Relaxed crystal structures

LiNbS2 (P63/mmc), relaxed in r2SCAN:
{"group": "P6_3/mmc", "cell": {"a": 3.371, "c": 12.891}, "sites": [["Li", "2a", 0, 0, 0], ["Nb", "2b", 0, 0, 0.25], ["S", "4f", "1/3", "2/3", 0.1281]]}

LiNbS2 (P63/mmc), relaxed in r2SCANh:
{"group": "P6_3/mmc", "cell": {"a": 3.36, "c": 12.865}, "sites": [["Li", "2a", 0, 0, 0], ["Nb", "2b", 0, 0, 0.25], ["S", "4f", "1/3", "2/3", 0.1281]]}

KNbS2 (P63/mmc), relaxed in r2SCAN:
{"group": "P6_3/mmc", "cell": {"a": 3.463, "c": 15.542}, "sites": [["K", "2a", 0, 0, 0], ["Nb", "2b", 0, 0, 0.25], ["S", "4f", "1/3", "2/3", 0.1512]]}

CuNbS2 (P63/mmc), relaxed in r2SCAN:
{"group": "P6_3/mmc", "cell": {"a": 3.353, "c": 14.755}, "sites": [["Cu", "2a", 0, 0, 0], ["Nb", "2c", "1/3", "2/3", 0.25], ["S", "4e", 0, 0, 0.1451]]}

CuNbS2 (P63mc), relaxed in r2SCAN:
{"group": "P6_3mc", "cell": {"a": 3.385, "c": 13.187}, "sites": [["Nb", "2b", "1/3", "2/3", 0.25], ["Cu", "2b", "1/3", "2/3", 0.4674], ["S", "2b", "1/3", "2/3", 0.6334], ["S", "2b", "1/3", "2/3", 0.872]]}

IrNb15S32 (P1), relaxed in r2SCAN:
{"group": "P1", "cell": {"a": 9.051, "b": 9.003, "c": 13.691, "alpha": 105.82, "beta": 106.88, "gamma": 98.4}, "sites": [["Ir", "1a", -0.0026, -0.0018, -0.0018], ["Nb", "1a", 0.1023, 0.8848, 0.5002], ["Nb", "1a", 0.0871, 0.4191, 0.9966], ["Nb", "1a", 0.2212, 0.7864, 0.9981], ["Nb", "1a", 0.2371, 0.2933, 0.501], ["Nb", "1a", 0.3204, 0.1338, 0.9946], ["Nb", "1a", 0.3356, 0.641, 0.4983], ["Nb", "1a", 0.459, 0.9859, 0.4964], ["Nb", "1a", 0.4838, 0.4845, 1.0036], ["Nb", "1a", 0.6073, 0.853, 0.0002], ["Nb", "1a", 0.6192, 0.4164, 0.5022], ["Nb", "1a", 0.7089, 0.2508, 0.0084], ["Nb", "1a", 0.7417, 0.7611, 0.5001], ["Nb", "1a", 0.8427, 0.1083, 0.4982], ["Nb", "1a", 0.8652, 0.6515, 0.9933], ["Nb", "1a", 0.9745, 0.5157, 0.4986], ["S", "1a", 0.001, 0.7835, 0.6259], ["S", "1a", 0.0691, 0.1187, 0.8759], ["S", "1a", 0.0767, 0.6177, 0.3723], ["S", "1a", 0.1189, 0.157, 0.6167], ["S", "1a", 0.1264, 0.67, 0.1261], ["S", "1a", 0.2081, 0.9998, 0.3812], ["S", "1a", 0.2142, 0.498, 0.8837], ["S", "1a", 0.2459, 0.5402, 0.6278], ["S", "1a", 0.2525, 0.0374, 0.1309], ["S", "1a", 0.3366, 0.3757, 0.376], ["S", "1a", 0.3417, 0.873, 0.8812], ["S", "1a", 0.3623, 0.4055, 0.1213], ["S", "1a", 0.3686, 0.9089, 0.6284], ["S", "1a", 0.4533, 0.2276, 0.8743], ["S", "1a", 0.4574, 0.7397, 0.3763], ["S", "1a", 0.4932, 0.2782, 0.6114], ["S", "1a", 0.4977, 0.7726, 0.1197], ["S", "1a", 0.5776, 0.6047, 0.874], ["S", "1a", 0.5854, 0.1241, 0.3878], ["S", "1a", 0.6135, 0.1458, 0.12], ["S", "1a", 0.6204, 0.6626, 0.6223], ["S", "1a", 0.7089, 0.493, 0.3697], ["S", "1a", 0.7291, 0.9942, 0.893], ["S", "1a", 0.7414, 0.0262, 0.6227], ["S", "1a", 0.7563, 0.5281, 0.119], ["S", "1a", 0.8244, 0.3706, 0.8772], ["S", "1a", 0.8318, 0.8615, 0.3703], ["S", "1a", 0.8701, 0.4026, 0.6188], ["S", "1a", 0.883, 0.9122, 0.12], ["S", "1a", 0.9596, 0.7434, 0.8663], ["S", "1a", 0.9595, 0.2449, 0.3827], ["S", "1a", 0.9954, 0.2597, 0.1032]]}
